Relaxed structures: Bi(0001) on ZrO2(110) (polar orthorhombic hafnia structure)

The metal film is strained to fit the substrate, and the learned potential PET-MAD placed it. DFT then relaxed the substrate's upper half and the film's two nearest planes, with the rest of the film rigid.

The substrate's slab alone (96 O and 48 Zr atoms), relaxed in r2SCAN+rVV10:
144
Lattice="-7.3076 5.0843 0 -7.3076 -15.253 0 0 0 32.7485" pbc="T T F"
O -6.895 -11.821 5.522
O -9.794 -8.962 5.5
O -6.895 -6.737 5.522
O -9.794 -3.877 5.5
O -2.486 -3.877 5.5
O -6.895 -1.652 5.522
O -2.486 1.207 5.5
O -6.895 3.432 5.522
O -9.684 -11.414 5.686
O -9.684 -6.329 5.686
O -9.684 -1.245 5.686
O -2.376 -1.245 5.686
Zr -11.385 -10.152 5.941
Zr -11.385 -5.068 5.941
Zr -4.077 -5.068 5.941
Zr -4.077 0.017 5.941
Zr -8.015 -10.244 5.969
O -13.302 -9.323 6.035
O -5.995 -9.323 6.035
Zr -8.015 -5.159 5.969
O -5.995 -4.239 6.035
Zr -8.014 -0.075 5.969
Zr -0.707 -0.075 5.969
O -5.995 0.846 6.035
O -11.787 -11.974 6.818
O -11.787 -6.889 6.818
O -4.48 -6.889 6.818
O -4.48 -1.805 6.818
Zr -9.81 -12.719 7.251
Zr -6.332 -12.688 7.267
Zr -9.81 -7.635 7.251
Zr -6.332 -7.603 7.267
Zr -9.81 -2.55 7.251
Zr -2.503 -2.55 7.251
Zr -6.332 -2.519 7.267
Zr -6.332 2.565 7.267
O -8.114 -13.982 7.598
O -8.114 -8.898 7.598
O -8.114 -3.813 7.598
O -8.114 1.271 7.598
O -8.056 -11.421 7.718
O -10.989 -9.427 7.717
O -8.056 -6.336 7.718
O -10.989 -4.342 7.717
O -3.681 -4.343 7.717
O -8.056 -1.252 7.718
O -0.748 -1.252 7.718
O -3.681 0.742 7.717
O -10.411 -11.998 9.13
O -13.272 -8.905 9.092
O -5.965 -8.905 9.092
O -10.411 -6.914 9.13
O -5.965 -3.821 9.092
O -10.411 -1.829 9.13
O -3.103 -1.829 9.13
O -5.965 1.264 9.092
O -5.863 -11.44 9.201
O -5.863 -6.356 9.201
O -5.863 -1.271 9.201
O -5.863 3.813 9.201
Zr -7.686 -10.147 9.422
Zr -7.686 -5.062 9.422
Zr -7.686 0.022 9.422
Zr -0.378 0.022 9.422
Zr -11.505 -10.186 9.591
Zr -11.505 -5.102 9.591
Zr -4.197 -5.102 9.591
Zr -4.197 -0.018 9.591
O -9.514 -9.458 10.001
O -9.514 -4.373 10.001
O -2.206 -4.373 10.001
O -2.206 0.711 10.001
O -7.998 -12 10.467
O -7.998 -6.916 10.467
O -7.998 -1.832 10.467
O -7.998 3.253 10.467
Zr -13.325 -7.644 10.867
Zr -6.017 -7.644 10.867
Zr -6.017 -2.56 10.867
Zr -6.017 2.525 10.867
Zr -9.836 -12.687 11.035
Zr -9.836 -7.603 11.035
Zr -9.836 -2.519 11.035
Zr -2.528 -2.519 11.035
O -7.113 -14.54 11.326
O -7.113 -9.456 11.326
O -11.659 -8.897 11.256
O -4.351 -8.897 11.256
O -7.113 -4.372 11.326
O -4.351 -3.813 11.256
O -7.113 0.713 11.326
O -4.351 1.272 11.256
O -11.557 -11.447 11.364
O -11.557 -6.362 11.364
O -4.25 -6.362 11.364
O -4.25 -1.278 11.364
O -6.529 -11.966 12.742
O -9.466 -8.876 12.739
O -6.529 -6.882 12.742
O -9.466 -3.792 12.739
O -2.158 -3.792 12.739
O -6.529 -1.798 12.742
O -2.158 1.292 12.739
O -6.529 3.287 12.742
O -9.408 -11.438 12.859
O -9.409 -6.353 12.859
O -9.409 -1.269 12.859
O -2.101 -1.269 12.859
Zr -7.71 -10.176 13.206
Zr -11.189 -10.143 13.191
Zr -11.189 -5.059 13.191
Zr -7.71 -5.091 13.206
Zr -3.882 -5.059 13.191
Zr -7.71 -0.007 13.206
Zr -3.882 0.025 13.191
Zr -0.402 -0.007 13.206
O -13.042 -9.429 13.638
O -5.734 -9.429 13.638
O -5.734 -4.345 13.638
O -5.734 0.739 13.638
O -11.526 -11.861 14.424
O -11.525 -6.777 14.424
O -4.218 -6.777 14.424
O -4.218 -1.692 14.424
Zr -9.507 -12.783 14.488
Zr -6.135 -12.693 14.518
Zr -9.507 -7.699 14.488
Zr -6.135 -7.609 14.518
Zr -9.507 -2.614 14.488
Zr -2.199 -2.614 14.488
Zr -6.135 -2.525 14.518
Zr -6.135 2.56 14.518
O -7.838 -13.954 14.77
O -7.838 -8.87 14.77
O -7.838 -3.786 14.77
O -7.838 1.299 14.77
O -10.629 -9.275 14.935
O -10.629 -4.191 14.935
O -3.321 -4.191 14.935
O -3.321 0.894 14.935
O -7.727 -11.502 14.958
O -7.727 -6.418 14.958
O -7.727 -1.333 14.958
O -7.727 3.751 14.958

The strained film alone (48 Bi atoms), relaxed in r2SCAN+rVV10:
48
Lattice="-7.3076 5.0843 0 -7.3076 -15.253 0 0 0 32.7485" pbc="T T F"
Bi -6.354 -12.214 17.229
Bi -10.008 -9.671 17.229
Bi -5.44 -7.765 17.229
Bi -9.094 -5.223 17.229
Bi -4.527 -3.316 17.229
Bi -8.181 -0.774 17.229
Bi -3.613 1.133 17.229
Bi -7.267 3.675 17.229
Bi -8.219 -14.238 18.78
Bi -11.872 -11.695 18.78
Bi -7.305 -9.789 18.78
Bi -10.959 -7.246 18.78
Bi -6.392 -5.34 18.78
Bi -1.824 -3.433 18.78
Bi -10.046 -2.798 18.78
Bi -5.478 -0.891 18.78
Bi -9.128 -11.621 21.205
Bi -12.781 -9.079 21.205
Bi -8.214 -7.172 21.205
Bi -3.647 -5.266 21.205
Bi -11.868 -4.63 21.205
Bi -7.301 -2.723 21.205
Bi -2.734 -0.817 21.205
Bi -6.387 1.725 21.205
Bi -6.387 -11.833 22.818
Bi -10.041 -9.291 22.818
Bi -5.474 -7.384 22.818
Bi -9.128 -4.842 22.818
Bi -4.56 -2.935 22.818
Bi -8.214 -0.393 22.818
Bi -3.647 1.514 22.818
Bi -7.301 4.056 22.818
Bi -8.214 -13.951 25.216
Bi -11.868 -11.409 25.216
Bi -7.301 -9.503 25.216
Bi -10.955 -6.96 25.216
Bi -6.387 -5.054 25.216
Bi -1.82 -3.147 25.216
Bi -10.041 -2.512 25.216
Bi -5.474 -0.605 25.216
Bi -9.128 -11.621 26.829
Bi -12.781 -9.079 26.829
Bi -8.214 -7.172 26.829
Bi -3.647 -5.266 26.829
Bi -11.868 -4.63 26.829
Bi -7.301 -2.723 26.829
Bi -2.734 -0.817 26.829
Bi -6.387 1.725 26.829
